Relaxed point defects in SrNaP (P-62m)

Each is one defect in a periodic cell, named by the atoms that it adds and removes. Nearby atoms may have rearranged, and its site needn't be the most stable one. Unless it was free, the lattice is the bulk crystal's, which may come from another functional.

One P vacancy (Na18P17Sr18, charge +3), loosely relaxed in r2SCAN+rVV10:
53
Lattice="7.631 0 -8.9395 -3.8155 6.6086 -8.9395 3.8155 6.6086 8.9395" pbc="T T T"
P 3.86 6.578 -15.653
Na 2.844 5.023 -13.46
Na 5.648 6.555 -13.369
Na 2.887 8.172 -13.422
Sr 5.231 3.848 -11.349
Sr 0.642 6.55 -11.183
P 3.787 6.604 -11.187
Sr 5.389 9.327 -11.192
Na 2.818 8.219 -8.955
Na 6.743 11.538 -8.961
Na 6.704 1.406 -8.942
P 3.979 2.288 -8.943
P 0.003 4.407 -8.895
Na 2.892 5.004 -8.941
Na -1.955 6.605 -8.945
Na 5.508 6.712 -8.945
P 7.631 8.626 -8.936
Sr 1.569 2.753 -6.706
Sr 0.64 6.593 -6.702
P 3.784 6.59 -6.706
Sr 5.359 9.342 -6.713
Sr 1.596 10.503 -6.711
Sr 5.236 3.842 -6.521
Sr 8.34 6.769 -6.518
P 7.636 4.409 -4.609
P 3.81 2.17 -4.463
Na 5.636 6.629 -4.481
Na 2.94 8.249 -4.52
P 0.03 8.818 -4.477
P 7.606 8.825 -4.475
P 3.821 11.017 -4.487
Na 2.856 5.045 -4.433
P 0.004 4.408 -4.313
Sr 1.672 2.61 -2.406
Sr 0.714 6.774 -2.409
Sr 5.392 3.885 -2.251
Sr 8.297 6.605 -2.251
P 3.839 6.638 -2.246
Sr 5.356 9.383 -2.244
Sr 1.624 10.483 -2.245
P 7.636 4.404 -0.056
P 3.663 2.3 -0.005
Na 3.076 5.102 0
Na 5.723 6.67 -0.021
Na 2.899 8.215 -0.002
Sr 8.297 6.58 2.223
P 3.835 6.652 2.236
Sr 1.599 10.475 2.235
Sr 1.688 2.604 2.427
Na 5.68 6.55 4.428
Na 2.936 5.018 4.461
Na 2.95 8.223 4.509
P 3.848 6.581 6.7

One P vacancy (Na18P17Sr18, charge -1), loosely relaxed in r2SCAN+rVV10:
53
Lattice="7.631 0 -8.9395 -3.8155 6.6086 -8.9395 3.8155 6.6086 8.9395" pbc="T T T"
Na 2.885 5.037 -13.563
Na 2.888 8.177 -13.561
P 3.837 6.604 -11.27
Sr 5.399 3.867 -11.204
Sr 0.662 6.607 -11.212
Sr 5.396 9.346 -11.205
Na 2.914 5.023 -8.966
Na 5.68 6.607 -8.957
Na 2.914 8.19 -8.968
Na 6.7 1.576 -8.801
Na -1.93 6.609 -8.816
Na 6.7 11.635 -8.799
Sr 1.586 2.769 -6.711
Sr 5.396 3.844 -6.717
Sr 0.568 6.608 -6.722
P 3.863 6.607 -6.724
Sr 8.274 6.61 -6.707
Sr 5.397 9.372 -6.718
Sr 1.593 10.442 -6.71
Na -1.933 6.608 -4.616
P 3.782 2.201 -4.464
P 7.646 4.408 -4.474
Na 2.898 5.009 -4.477
Na 5.683 6.607 -4.484
Na 2.898 8.206 -4.478
P 7.646 8.805 -4.469
P 3.782 11.012 -4.457
P 0.047 4.36 -4.434
P 0.047 8.854 -4.432
Sr 5.408 3.854 -2.275
Sr 0.628 6.608 -2.27
P 3.818 6.608 -2.26
Sr 5.403 9.362 -2.274
Sr 1.577 2.721 -2.182
Sr 8.283 6.602 -2.183
Sr 1.579 10.488 -2.183
Na 5.613 6.606 -0.055
P 3.872 2.232 -0.044
P 0.005 4.413 -0.002
P 7.602 4.387 -0.026
Na 2.902 5.027 -0.024
Na 2.9 8.189 -0.023
P 0.006 8.8 -0.004
P 7.604 8.826 -0.023
P 3.869 10.984 -0.039
Sr 1.692 2.761 2.233
P 3.83 6.604 2.246
Sr 7.961 6.598 2.23
Sr 1.681 10.454 2.233
Na 2.901 5.021 4.505
Na 5.61 6.605 4.537
Na 2.901 8.193 4.504
P 3.815 6.605 6.799

One P vacancy (Na18P17Sr18, charge +2, atomic moments summing to 0.2 μB), loosely relaxed in r2SCAN+rVV10:
53
Lattice="7.631 0 -8.9395 -3.8155 6.6086 -8.9395 3.8155 6.6086 8.9395" pbc="T T T"
P 3.845 6.608 -15.658
Na 2.863 5.017 -13.45
Na 5.65 6.571 -13.391
Na 2.891 8.18 -13.414
Sr 5.286 3.84 -11.298
Sr 0.645 6.584 -11.176
P 3.813 6.591 -11.186
Sr 5.393 9.332 -11.178
Na 2.852 8.212 -8.956
Na 6.737 11.57 -8.952
Na 6.71 1.508 -8.945
P 3.907 2.255 -8.941
P 0.005 4.406 -8.912
Na 2.897 5.004 -8.941
Na -1.959 6.61 -8.944
Na 5.588 6.649 -8.944
Sr 1.574 2.738 -6.715
Sr 0.651 6.606 -6.715
P 3.815 6.587 -6.709
Sr 5.382 9.337 -6.721
Sr 1.58 10.492 -6.721
Sr 5.304 3.836 -6.579
Sr 8.301 6.709 -6.577
P 3.811 2.188 -4.47
P 7.636 4.408 -4.542
Na 2.878 5.032 -4.457
Na 5.647 6.618 -4.471
Na 2.922 8.233 -4.511
P 0.021 8.81 -4.47
P 7.625 8.819 -4.474
P 3.821 11.015 -4.483
P 0.007 4.413 -4.385
Sr 0.68 6.716 -2.355
Sr 1.66 2.664 -2.349
Sr 5.386 3.875 -2.237
P 3.816 6.624 -2.245
Sr 8.288 6.613 -2.237
Sr 5.376 9.358 -2.237
Sr 1.601 10.485 -2.236
P 3.733 2.251 0
P 7.636 4.409 -0.035
Na 2.982 5.049 -0.003
Na 5.691 6.652 -0.012
Na 2.895 8.208 -0.002
P 0.004 8.695 -0.002
P 3.816 6.631 2.235
Sr 8.288 6.598 2.216
Sr 1.583 10.481 2.226
Sr 1.658 2.669 2.365
Na 5.672 6.571 4.437
Na 2.924 5.018 4.47
Na 2.94 8.221 4.491
P 3.841 6.607 6.705

One Sr vacancy (Na18P18Sr17, charge -2), relaxed in r2SCAN+rVV10:
53
Lattice="7.631 0 -8.9395 -3.8155 6.6086 -8.9395 3.8155 6.6086 8.9395" pbc="T T T"
P 3.828 6.609 -15.644
Na 2.942 5.023 -13.416
Na 2.942 8.194 -13.416
Sr 5.364 3.891 -11.151
Sr 0.615 6.603 -11.192
P 3.79 6.61 -11.168
Sr 5.364 9.331 -11.152
Na 5.673 6.609 -8.992
Na 6.785 1.594 -8.936
P 7.635 8.81 -8.926
Na 6.783 11.626 -8.937
Na 2.765 5.101 -8.8
Na 2.764 8.116 -8.801
Na -1.652 6.608 -8.709
Sr 1.525 2.798 -6.719
Sr 5.419 3.855 -6.712
P 4.127 6.611 -6.713
Sr 8.157 6.609 -6.701
Sr 5.423 9.361 -6.712
Sr 1.52 10.418 -6.719
Na -1.685 6.608 -4.699
Na 2.756 5.099 -4.648
Na 2.754 8.116 -4.647
P 3.811 2.196 -4.518
P 3.81 11.022 -4.524
P -0.043 4.282 -4.376
P 7.641 4.41 -4.446
Na 5.668 6.61 -4.418
P 7.641 8.808 -4.442
P -0.045 8.934 -4.375
Sr 5.357 3.868 -2.275
Sr 0.619 6.608 -2.274
P 3.767 6.609 -2.289
Sr 5.352 9.356 -2.276
Sr 1.574 2.743 -2.246
Sr 8.293 6.603 -2.195
Sr 1.574 10.475 -2.247
P 3.799 2.333 -0.106
P 3.799 10.882 -0.102
P 0.006 4.409 0.014
P 7.62 4.415 0.005
Na 2.854 5.039 -0.029
Na 5.625 6.609 -0.023
Na 2.853 8.178 -0.031
P 7.62 8.802 -0.001
Sr 1.659 2.718 2.237
P 3.787 6.61 2.225
Sr 8.275 6.611 2.217
Sr 1.654 10.497 2.236
Na 5.64 6.609 4.442
Na 2.864 5.038 4.5
Na 2.864 8.179 4.499
P 3.865 6.611 6.736

One interstitial P atom (Na18P19Sr18, charge +1, atomic moments summing to 0.9 μB), loosely relaxed in r2SCAN+rVV10:
55
Lattice="7.631 0 -8.9395 -3.8155 6.6086 -8.9395 3.8155 6.6086 8.9395" pbc="T T T"
P 3.09 7.087 -15.649
Na 2.969 5.032 -13.546
Na 2.867 8.318 -13.226
Sr 0.741 6.551 -11.252
Sr 5.368 3.857 -11.226
P 3.857 6.588 -11.208
Sr 5.44 9.377 -11.118
Na -1.764 6.575 -9.226
Na 6.647 1.686 -9.144
Na 2.925 4.993 -8.958
P 0.042 8.8 -8.96
Na 5.684 6.551 -8.946
Na 2.899 8.145 -8.941
P 3.799 10.98 -8.924
Na 6.767 11.644 -8.824
Sr 1.635 2.79 -6.708
Sr 5.433 3.745 -6.719
P -2.631 6.339 -6.714
P 3.849 6.545 -6.723
Sr 8.257 6.53 -6.705
Sr 0.558 6.561 -6.717
Sr 5.381 9.281 -6.714
Sr 1.567 10.39 -6.7
P 7.66 4.381 -4.456
Na 2.922 4.992 -4.498
Na 5.681 6.551 -4.496
Na 2.907 8.138 -4.495
P 7.65 8.779 -4.498
P 3.812 10.976 -4.497
P 3.796 2.175 -4.443
P 0.054 4.341 -4.425
P 0.045 8.807 -4.443
Na -1.761 6.608 -4.206
P 3.851 6.567 -2.262
Sr 5.418 9.331 -2.299
Sr 1.616 2.743 -2.238
Sr 5.385 3.862 -2.22
Sr 0.73 6.567 -2.187
Sr 8.265 6.561 -2.221
Sr 1.597 10.41 -2.219
Na 5.626 6.607 -0.068
Na 2.972 8.143 -0.068
P 3.883 10.955 -0.06
P 0.033 4.375 -0.007
Na 2.934 4.99 0.013
P 0.029 8.773 0.023
P 7.603 8.796 -0.046
Sr 1.627 2.76 2.232
P 3.872 6.63 2.244
Sr 7.882 6.581 2.229
Sr 1.821 10.075 2.229
Na 2.901 4.982 4.481
Na 5.624 6.566 4.557
Na 2.929 8.12 4.556
P 3.812 6.535 6.749

One interstitial P atom (Na18P19Sr18, charge +3), loosely relaxed in r2SCAN+rVV10:
55
Lattice="7.631 0 -8.9395 -3.8155 6.6086 -8.9395 3.8155 6.6086 8.9395" pbc="T T T"
P 3.773 6.608 -15.635
Na 2.967 4.956 -13.46
Na 2.967 8.262 -13.462
Na 5.64 6.608 -13.404
Sr 0.776 6.616 -11.738
Sr 5.403 3.847 -11.171
P 3.872 6.61 -11.224
Sr 5.416 9.363 -11.172
P -0.113 8.534 -8.953
Na 6.666 1.615 -8.945
P 3.774 2.235 -8.932
P -0.112 4.682 -8.948
Na 3.039 5.043 -8.929
Na -2.174 6.608 -8.943
P 0.836 6.608 -8.92
Na 5.726 6.609 -8.942
Na 3.037 8.176 -8.93
P 3.775 10.984 -8.934
Na 6.665 11.605 -8.946
Sr 1.633 2.739 -6.662
Sr 5.409 3.875 -6.713
Sr 8.278 6.614 -6.71
Sr 5.418 9.336 -6.713
Sr 1.623 10.474 -6.662
P 3.895 6.61 -6.639
Sr 0.809 6.614 -6.112
P 3.808 2.243 -4.502
P 7.631 4.413 -4.464
Na 5.709 6.609 -4.46
P 7.629 8.806 -4.465
P 3.81 10.974 -4.503
P -0.005 4.345 -4.44
Na 3.012 4.974 -4.38
Na 3.011 8.244 -4.378
P -0.004 8.874 -4.442
Sr 1.49 2.69 -2.294
Sr 5.47 3.868 -2.278
Sr 5.482 9.343 -2.279
Sr 1.479 10.522 -2.294
Sr 0.653 6.616 -2.171
P 3.868 6.608 -2.211
Sr 8.269 6.616 -2.24
P 0.06 4.38 -0.001
Na 2.895 5.042 -0.007
Na 5.677 6.609 -0.005
Na 2.894 8.177 -0.007
P 0.058 8.84 0.001
P 3.841 6.609 2.2
Sr 8.262 6.615 2.161
Sr 1.514 2.729 2.29
Sr 1.507 10.482 2.29
Na 2.856 5.035 4.437
Na 5.589 6.608 4.439
Na 2.856 8.184 4.437
P 3.764 6.609 6.678

One interstitial P atom (Na18P19Sr18, charge -1), relaxed in r2SCAN+rVV10:
55
Lattice="7.631 0 -8.9395 -3.8155 6.6086 -8.9395 3.8155 6.6086 8.9395" pbc="T T T"
Na 3.039 8.049 -13.661
Na 2.877 4.867 -13.184
Sr 0.755 6.657 -11.252
Sr 5.371 9.32 -11.252
P 3.88 6.598 -11.179
Sr 5.474 3.804 -11.086
Na -1.773 6.643 -9.172
Na 6.649 11.521 -9.166
P 0.061 4.399 -8.966
P 3.83 2.231 -8.916
Na 2.903 5.061 -8.92
Na 5.693 6.662 -8.931
Na 2.939 8.211 -8.938
Na 6.849 1.448 -8.697
Sr 1.578 2.805 -6.702
Sr 5.419 3.908 -6.709
P 3.869 6.644 -6.712
Sr 0.467 6.652 -6.71
Sr 8.283 6.68 -6.697
P -2.735 6.981 -6.715
Sr 5.519 9.566 -6.716
Sr 1.652 10.411 -6.708
P 6.837 12.49 -6.693
P 3.836 2.231 -4.496
P 7.673 4.444 -4.495
Na 2.914 5.049 -4.506
Na 5.691 6.666 -4.493
Na 2.933 8.206 -4.498
P 0.065 4.392 -4.42
P 7.688 8.79 -4.414
P 0.098 8.876 -4.406
P 3.78 10.996 -4.405
Na -1.783 6.589 -4.258
Sr 5.445 3.855 -2.327
P 3.863 6.629 -2.253
Sr 1.619 2.778 -2.207
Sr 0.726 6.635 -2.204
Sr 8.301 6.639 -2.208
Sr 5.4 9.331 -2.199
Sr 1.622 10.47 -2.225
P 3.932 2.263 -0.084
P 7.588 4.377 -0.087
Na 2.993 5.054 -0.057
Na 5.663 6.586 -0.06
P 0.048 4.451 0.022
Na 2.928 8.233 0.034
P 0.047 8.8 -0.03
Sr 1.829 3.072 2.23
P 3.905 6.577 2.239
Sr 7.948 6.611 2.231
Sr 1.547 10.58 2.233
Na 2.963 5.075 4.537
Na 5.664 6.63 4.543
Na 2.926 8.25 4.456
P 3.839 6.68 6.724

One interstitial P atom (Na18P19Sr18, charge +2, atomic moments summing to 0.5 μB), loosely relaxed in r2SCAN+rVV10:
55
Lattice="7.631 0 -8.9395 -3.8155 6.6086 -8.9395 3.8155 6.6086 8.9395" pbc="T T T"
P 3.77 6.609 -15.643
Na 2.97 4.959 -13.466
Na 2.969 8.259 -13.465
Na 5.652 6.609 -13.413
Sr 0.779 6.606 -11.715
Sr 5.407 3.864 -11.17
P 3.894 6.609 -11.237
Sr 5.396 9.359 -11.17
P -0.143 4.63 -8.962
P -0.144 8.589 -8.962
Na 6.67 1.622 -8.947
P 3.771 2.242 -8.937
Na 3.003 5.069 -8.935
Na -2.171 6.609 -8.946
P 0.777 6.61 -8.912
Na 5.709 6.609 -8.941
Na 3.003 8.149 -8.935
P 3.771 10.977 -8.936
Na 6.67 11.596 -8.946
Sr 1.617 2.749 -6.671
Sr 5.416 3.889 -6.714
Sr 8.265 6.603 -6.708
Sr 5.406 9.333 -6.715
Sr 1.624 10.472 -6.67
P 3.921 6.609 -6.626
Sr 0.836 6.607 -6.121
P 3.817 2.234 -4.516
P 7.637 4.409 -4.464
P 7.636 8.809 -4.463
P 3.818 10.984 -4.515
P 0.008 4.352 -4.431
Na 3.024 4.969 -4.378
Na 5.715 6.608 -4.445
Na 3.022 8.249 -4.379
P 0.007 8.867 -4.429
Sr 1.501 2.693 -2.29
Sr 5.474 3.865 -2.266
Sr 5.465 9.355 -2.267
Sr 1.508 10.53 -2.29
Sr 0.644 6.604 -2.163
P 3.863 6.608 -2.203
Sr 8.269 6.602 -2.233
P 0.058 4.385 0.002
Na 2.899 5.031 -0.002
Na 5.676 6.608 -0.005
Na 2.899 8.187 -0.003
P 0.057 8.835 0.001
P 3.839 6.61 2.207
Sr 8.263 6.604 2.161
Sr 1.526 2.725 2.282
Sr 1.535 10.496 2.282
Na 2.859 5.027 4.439
Na 5.602 6.609 4.434
Na 2.859 8.191 4.438
P 3.763 6.609 6.676

One interstitial Sr atom (Na18P18Sr19, charge +2), relaxed in r2SCAN+rVV10:
55
Lattice="7.631 0 -8.9395 -3.8155 6.6086 -8.9395 3.8155 6.6086 8.9395" pbc="T T T"
P 3.983 6.609 -15.684
Na 2.881 5.048 -13.48
Na 2.89 8.164 -13.474
Na 5.696 6.609 -13.357
P 3.83 6.601 -11.196
Sr 5.421 3.853 -11.149
Sr 0.728 6.605 -11.146
Sr 5.423 9.361 -11.144
Na 7.483 1.93 -8.954
Na 2.901 5.021 -8.955
Na -1.783 6.627 -8.989
Na 2.891 8.181 -8.959
Na 7.591 11.307 -8.977
P 3.808 2.209 -8.923
Na 5.663 6.607 -8.947
P 3.78 10.985 -8.927
P 3.791 6.605 -6.755
Sr 5.428 9.37 -6.761
Sr 1.579 2.849 -6.697
Sr 5.426 3.846 -6.747
Sr 0.629 6.601 -6.695
Sr 8.331 6.608 -6.732
Sr 1.579 10.377 -6.698
Na 5.584 6.608 -4.602
P 7.628 4.379 -4.522
Na 2.93 5.055 -4.509
Na 2.936 8.156 -4.515
P 0.035 8.798 -4.455
P 7.623 8.837 -4.52
P 3.801 2.236 -4.398
P 0.035 4.416 -4.443
P 3.813 10.978 -4.407
Sr 8.069 6.605 -2.609
Sr 1.702 2.918 -2.29
P 3.87 6.613 -2.257
Sr 1.71 10.28 -2.312
Sr 5.426 3.851 -2.248
Sr 0.671 6.616 -2.225
Sr 5.429 9.368 -2.245
Na 5.662 6.608 -0.066
P 3.8 2.22 0.003
P 0.073 4.538 0.012
Na 2.963 5.041 0.04
Na 2.956 8.181 0.038
P 0.065 8.687 0.016
P 3.793 11 -0.004
Sr 9.435 6.572 0.217
P 4.04 6.613 2.317
Sr 1.678 2.78 2.354
Sr 1.681 10.44 2.363
Sr 7.529 6.613 2.647
Na 2.951 4.984 4.507
Na 2.949 8.232 4.506
Na 5.491 6.614 4.802
P 3.646 6.616 6.813

P in place of one Na atom (Na17P19Sr18, charge +2), loosely relaxed in r2SCAN+rVV10:
54
Lattice="7.631 0 -8.9395 -3.8155 6.6086 -8.9395 3.8155 6.6086 8.9395" pbc="T T T"
P 3.517 6.596 -15.56
Na 2.848 4.984 -13.416
Na 5.576 6.601 -13.415
Na 2.844 8.213 -13.423
Sr 0.631 6.603 -11.41
Sr 5.351 3.919 -11.172
P 3.806 6.598 -11.19
Sr 5.343 9.287 -11.175
Na 6.742 1.547 -8.964
P -0.017 4.677 -9.034
Na 2.889 5.059 -8.965
P -1.348 6.605 -8.989
Na 2.888 8.144 -8.971
P -0.014 8.535 -9.039
Na 6.75 11.645 -8.959
Na 5.666 6.605 -8.939
Sr 5.405 3.828 -6.751
Sr 5.403 9.377 -6.753
P 3.809 6.601 -6.723
Sr 8.249 6.604 -6.695
Sr 1.608 2.767 -6.634
Sr 0.684 6.603 -6.576
Sr 1.613 10.432 -6.628
Na 5.62 6.603 -4.554
P 3.789 2.249 -4.512
P -0.025 4.415 -4.494
P 7.628 4.401 -4.477
Na 2.936 5.028 -4.482
Na 2.931 8.162 -4.479
P -0.027 8.79 -4.495
P 7.631 8.801 -4.467
P 3.793 10.95 -4.51
Sr 1.653 2.871 -2.264
Sr 5.418 3.831 -2.319
Sr 5.402 9.372 -2.315
Sr 1.655 10.332 -2.266
Sr 0.614 6.604 -2.229
P 3.855 6.599 -2.193
Sr 7.942 6.593 -2.239
P 0.025 4.378 -0.015
P 7.544 4.37 -0.046
P 0.028 8.823 -0.017
P 7.545 8.837 -0.049
Na 2.877 5.01 0.08
Na 5.606 6.606 0.071
Na 2.881 8.197 0.078
Sr 1.49 2.486 2.126
Sr 1.49 10.702 2.134
Sr 8.189 6.597 2.209
P 3.844 6.602 2.336
Na 2.797 4.869 4.342
Na 2.809 8.333 4.356
Na 5.702 6.598 4.489
P 4.78 6.604 7.217

P in place of one Na atom (Na17P19Sr18, charge +4), loosely relaxed in r2SCAN+rVV10:
54
Lattice="7.631 0 -8.9395 -3.8155 6.6086 -8.9395 3.8155 6.6086 8.9395" pbc="T T T"
P 4.563 6.603 -16.077
Na 5.725 6.602 -13.384
Sr 0.613 6.601 -11.405
P 3.75 6.605 -11.305
Sr 5.353 3.927 -11.164
Sr 5.349 9.278 -11.168
Na 6.791 1.664 -8.968
Na 2.786 5.077 -8.986
Na 5.624 6.599 -8.98
Na 2.79 8.117 -8.984
Na 6.791 11.536 -8.957
P -0.292 4.803 -8.946
P -1.727 6.603 -8.947
P -0.291 8.401 -8.946
Sr 5.339 3.951 -6.782
Sr 5.341 9.251 -6.775
P 3.732 6.604 -6.748
Sr 8.242 6.598 -6.695
Sr 1.611 2.77 -6.586
Sr 1.603 10.43 -6.588
Sr 0.58 6.604 -6.506
Na 6.725 1.66 -4.55
Na 5.611 6.602 -4.554
P 3.86 2.212 -4.542
P 7.629 4.424 -4.458
Na 2.9 5.04 -4.48
Na 2.899 8.163 -4.477
P 7.629 8.78 -4.456
P 3.864 10.99 -4.544
Na 6.728 11.542 -4.538
P -0.003 4.357 -4.441
P -0.003 8.848 -4.436
Sr 5.427 3.855 -2.355
Sr 5.426 9.346 -2.355
Sr 1.621 2.888 -2.255
Sr 1.626 10.321 -2.252
Sr 0.634 6.596 -2.201
P 3.862 6.601 -2.224
Sr 8.002 6.601 -2.203
P 0.008 4.415 0.005
P 7.535 4.357 -0.006
Na 2.891 5.044 0.018
Na 5.562 6.595 0.034
Na 2.887 8.146 0.025
P 0.004 8.787 0.003
P 7.531 8.841 -0.01
Sr 8.086 6.605 2.151
Sr 1.626 2.888 2.259
P 3.842 6.601 2.34
Sr 1.619 10.318 2.262
Na 2.86 4.977 4.514
Na 5.714 6.595 4.491
Na 2.86 8.228 4.517
P 4.565 6.598 7.126

P in place of one Na atom (Na17P19Sr18, charge -2), relaxed in r2SCAN+rVV10:
54
Lattice="7.631 0 -8.9395 -3.8155 6.6086 -8.9395 3.8155 6.6086 8.9395" pbc="T T T"
P 3.534 6.681 -15.49
Na 5.622 6.629 -13.425
Na 2.822 5.054 -13.332
Na 2.835 8.222 -13.3
Sr 5.433 3.811 -11.206
Sr 5.438 9.414 -11.176
P 3.89 6.623 -11.142
Sr 0.6 6.635 -11.012
Na 6.675 1.497 -8.952
P -1.375 5.718 -8.957
Na 6.982 11.765 -8.959
Na 3.026 5.002 -8.937
Na 5.695 6.594 -8.937
Na 2.982 8.274 -8.944
Sr 0.608 6.628 -6.849
Sr 5.424 3.784 -6.687
P 3.867 6.622 -6.714
Sr 8.264 6.604 -6.723
Sr 5.428 9.426 -6.735
Sr 1.582 10.517 -6.709
Sr 1.597 2.712 -6.64
P -0.018 4.435 -4.496
P 7.609 4.4 -4.513
Na 2.846 5.001 -4.469
Na 5.634 6.609 -4.515
Na 2.859 8.227 -4.492
P -0.023 8.802 -4.518
P 7.588 8.844 -4.514
P 3.761 2.204 -4.401
P 3.774 11.025 -4.432
Sr 0.623 6.61 -2.279
P 3.811 6.627 -2.266
Sr 8.21 6.604 -2.276
Sr 5.404 9.318 -2.305
Sr 5.395 3.922 -2.243
Sr 1.548 10.611 -2.193
Sr 1.578 2.531 -2.101
P 4.001 2.453 -0.005
P 0.013 4.359 -0.013
P 7.701 4.449 -0.004
Na 2.882 5.045 -0.021
Na 5.655 6.613 -0.017
Na 2.882 8.204 -0.02
P 0.012 8.774 -0.014
P 7.61 8.816 -0.006
P 4.089 10.823 -0.008
Sr 1.58 2.523 2.091
P 3.826 6.623 2.196
Sr 1.543 10.639 2.171
Sr 8.193 6.611 2.269
Na 2.822 8.27 4.348
Na 2.83 4.981 4.368
Na 5.595 6.602 4.496
P 3.535 6.678 6.516

P in place of one Na atom (Na17P19Sr18, charge -4), relaxed in r2SCAN+rVV10:
54
Lattice="7.631 0 -8.9395 -3.8155 6.6086 -8.9395 3.8155 6.6086 8.9395" pbc="T T T"
P 3.365 6.611 -15.338
Na 5.583 6.609 -13.424
Na 2.807 5.018 -13.214
Na 2.808 8.202 -13.212
Sr 5.498 3.749 -11.204
Sr 5.501 9.467 -11.204
P 3.962 6.609 -11.085
Sr 0.594 6.611 -10.855
Na 6.778 1.368 -8.957
P -1.968 6.608 -8.98
Na 6.779 11.85 -8.956
P 3.911 2.159 -8.935
Na 3.077 4.924 -8.925
Na 5.747 6.61 -8.9
Na 3.077 8.295 -8.925
P 3.91 11.061 -8.934
Sr 0.632 6.61 -6.93
Sr 1.598 2.713 -6.666
Sr 5.489 3.697 -6.689
P 3.888 6.609 -6.708
Sr 8.295 6.61 -6.696
Sr 5.492 9.518 -6.689
Sr 1.596 10.503 -6.667
P -0.047 4.461 -4.556
P -0.048 8.758 -4.554
P 7.559 4.373 -4.498
Na 2.825 4.965 -4.454
Na 5.619 6.61 -4.532
Na 2.824 8.253 -4.455
P 7.562 8.848 -4.499
P 3.737 2.199 -4.365
P 3.736 11.021 -4.364
Sr 5.384 3.919 -2.253
Sr 0.627 6.609 -2.301
P 3.827 6.609 -2.269
Sr 8.169 6.61 -2.312
Sr 5.386 9.298 -2.253
Sr 1.607 2.335 -1.952
Sr 1.603 10.881 -1.953
P 4.176 2.504 0.009
P 0.041 4.382 -0.007
Na 2.904 5.014 -0.014
Na 5.684 6.609 -0.017
Na 2.903 8.204 -0.014
P 0.041 8.837 -0.008
P 4.175 10.714 0.01
Sr 1.608 2.291 1.913
Sr 1.603 10.923 1.914
P 3.873 6.609 2.173
Sr 8.154 6.611 2.332
Na 2.785 4.89 4.256
Na 2.786 8.328 4.257
Na 5.548 6.609 4.524
P 3.359 6.608 6.339

P in place of one Na atom (Na17P19Sr18, charge +3, atomic moments summing to 0.5 μB), relaxed in r2SCAN+rVV10:
54
Lattice="7.631 0 -8.9395 -3.8155 6.6086 -8.9395 3.8155 6.6086 8.9395" pbc="T T T"
P 3.702 6.602 -15.625
Na 2.886 4.976 -13.434
Na 5.614 6.599 -13.392
Na 2.88 8.226 -13.434
Sr 0.639 6.597 -11.43
Sr 5.351 3.92 -11.164
P 3.781 6.602 -11.204
Sr 5.345 9.284 -11.164
P -1.467 6.601 -9.071
Na 6.786 1.593 -8.973
P -0.148 4.748 -9.003
Na 2.855 5.068 -8.964
Na 2.855 8.139 -8.964
P -0.148 8.454 -9.004
Na 6.788 11.616 -8.975
Na 5.653 6.604 -8.943
Sr 5.385 3.876 -6.758
Sr 5.378 9.33 -6.759
P 3.783 6.6 -6.726
Sr 8.252 6.598 -6.695
Sr 1.621 2.749 -6.607
Sr 1.628 10.455 -6.605
Sr 0.659 6.598 -6.545
Na 5.623 6.603 -4.554
P 3.824 2.232 -4.518
P -0.024 4.398 -4.49
P 7.634 4.41 -4.463
Na 2.938 5.031 -4.479
Na 2.932 8.158 -4.478
P -0.026 8.806 -4.489
P 7.634 8.793 -4.463
P 3.828 10.964 -4.517
Sr 1.642 2.896 -2.282
Sr 5.42 3.84 -2.335
Sr 5.414 9.363 -2.337
Sr 1.649 10.31 -2.283
Sr 0.627 6.596 -2.219
P 3.868 6.599 -2.198
Sr 7.969 6.597 -2.231
P 0.019 4.388 -0.012
P 7.542 4.366 -0.032
P 0.019 8.817 -0.014
P 7.54 8.839 -0.032
Na 2.878 5.025 0.06
Na 5.604 6.602 0.077
Na 2.876 8.169 0.061
Sr 1.5 2.634 2.198
Sr 8.232 6.595 2.172
Sr 1.505 10.568 2.199
P 3.834 6.602 2.335
Na 2.829 4.915 4.408
Na 5.733 6.594 4.448
Na 2.831 8.295 4.41
P 4.697 6.603 7.129

P in place of one Na atom (Na17P19Sr18, charge +1, atomic moments summing to 0.4 μB), relaxed in r2SCAN+rVV10:
54
Lattice="7.631 0 -8.9395 -3.8155 6.6086 -8.9395 3.8155 6.6086 8.9395" pbc="T T T"
P 3.534 6.595 -15.537
Na 2.847 4.986 -13.387
Na 5.587 6.602 -13.406
Na 2.84 8.211 -13.393
Sr 0.62 6.6 -11.322
Sr 5.363 3.898 -11.176
P 3.83 6.601 -11.167
Sr 5.362 9.301 -11.181
P -1.402 6.601 -9.106
Na 6.747 1.537 -8.956
P -0.014 4.482 -9.01
Na 2.89 5.039 -8.964
Na 2.888 8.169 -8.964
P -0.011 8.72 -9.011
Na 6.743 11.657 -8.961
Na 5.67 6.604 -8.921
Sr 1.594 2.761 -6.66
Sr 5.406 3.819 -6.735
Sr 0.644 6.599 -6.665
P 3.81 6.603 -6.719
Sr 8.267 6.6 -6.69
Sr 5.408 9.385 -6.733
Sr 1.592 10.441 -6.661
P 3.788 2.252 -4.493
P -0.026 4.419 -4.499
P 7.636 4.397 -4.469
Na 2.913 5.033 -4.486
Na 5.628 6.607 -4.528
Na 2.908 8.17 -4.49
P -0.024 8.783 -4.502
P 7.641 8.806 -4.467
P 3.787 10.951 -4.492
Sr 1.65 2.844 -2.251
Sr 5.395 3.859 -2.289
Sr 5.396 9.342 -2.285
Sr 1.646 10.361 -2.253
Sr 0.624 6.6 -2.231
P 3.828 6.602 -2.205
Sr 8.075 6.6 -2.237
P 0.009 4.372 -0.011
P 7.581 4.381 -0.044
Na 5.616 6.602 0.043
P 0.009 8.83 -0.013
P 7.582 8.822 -0.043
Na 2.871 5.013 0.07
Na 2.868 8.194 0.07
Sr 1.513 2.491 2.1
Sr 1.514 10.704 2.103
Sr 8.203 6.599 2.227
P 3.852 6.602 2.309
Na 2.84 4.893 4.371
Na 2.847 8.3 4.382
Na 5.698 6.603 4.474
P 4.587 6.602 7.099
